Relaxed crystal structures

Ca3MgGa8O16 (Pm), relaxed in r2SCAN:
{"group": "Pm", "cell": {"a": 9.07, "b": 2.961, "c": 10.49, "beta": 90.13}, "sites": [["Mg", "1a", 0.756, 0, 0.6455], ["Ca", "1b", 0.7436, 0.5, 0.1544], ["Ca", "1b", 0.2445, 0.5, 0.3453], ["Ca", "1a", 0.2582, 0, 0.8444], ["Ga", "1a", 0.42, 0, 0.1026], ["Ga", "1b", 0.0818, 0.5, 0.605], ["Ga", "1b", 0.587, 0.5, 0.8916], ["Ga", "1a", 0.9169, 0, 0.3978], ["Ga", "1a", 0.4409, 0, 0.6139], ["Ga", "1b", 0.0643, 0.5, 0.1096], ["Ga", "1b", 0.569, 0.5, 0.3908], ["Ga", "1a", 0.9343, 0, 0.8818], ["O", "1a", 0.2045, 0, 0.1606], ["O", "1b", 0.2999, 0.5, 0.6592], ["O", "1b", 0.7952, 0.5, 0.8243], ["O", "1a", 0.7066, 0, 0.3395], ["O", "1a", 0.1164, 0, 0.4766], ["O", "1b", 0.3844, 0.5, 0.977], ["O", "1b", 0.878, 0.5, 0.5313], ["O", "1a", 0.6215, 0, 0.0194], ["O", "1a", 0.5297, 0, 0.782], ["O", "1b", 0.9719, 0.5, 0.2846], ["O", "1b", 0.4757, 0.5, 0.2169], ["O", "1a", 0.0315, 0, 0.7157], ["O", "1a", 0.423, 0, 0.4309], ["O", "1b", 0.0817, 0.5, 0.9256], ["O", "1b", 0.5961, 0.5, 0.5755], ["O", "1a", 0.9174, 0, 0.0687]]}

Ca4Ga7AlO16 (Pmn21), relaxed in r2SCAN:
{"group": "Pmn2_1", "cell": {"a": 5.939, "b": 10.539, "c": 9.082}, "sites": [["Ca", "2a", 0, 0.4026, 0.7594], ["Ca", "2a", 0, 0.5947, 0.2575], ["Ca", "4b", 0.2496, 0.0947, 0.2437], ["Al", "2a", 0, 0.853, 0.4201], ["Ga", "2a", 0, 0.1442, 0.9188], ["Ga", "4b", 0.249, 0.6471, 0.5819], ["Ga", "2a", 0, 0.3614, 0.4362], ["Ga", "2a", 0, 0.6387, 0.9358], ["Ga", "4b", 0.2502, 0.1376, 0.566], ["O", "2a", 0, 0.9093, 0.21], ["O", "2a", 0, 0.0893, 0.7059], ["O", "4b", 0.2494, 0.5901, 0.7956], ["O", "2a", 0, 0.2271, 0.1174], ["O", "2a", 0, 0.7755, 0.6144], ["O", "4b", 0.2571, 0.2686, 0.8826], ["O", "2a", 0, 0.5339, 0.5271], ["O", "2a", 0, 0.4649, 0.0251], ["O", "4b", 0.2423, 0.9646, 0.4737], ["O", "2a", 0, 0.1781, 0.4191], ["O", "2a", 0, 0.8239, 0.9197], ["O", "4b", 0.2505, 0.3223, 0.5824]]}
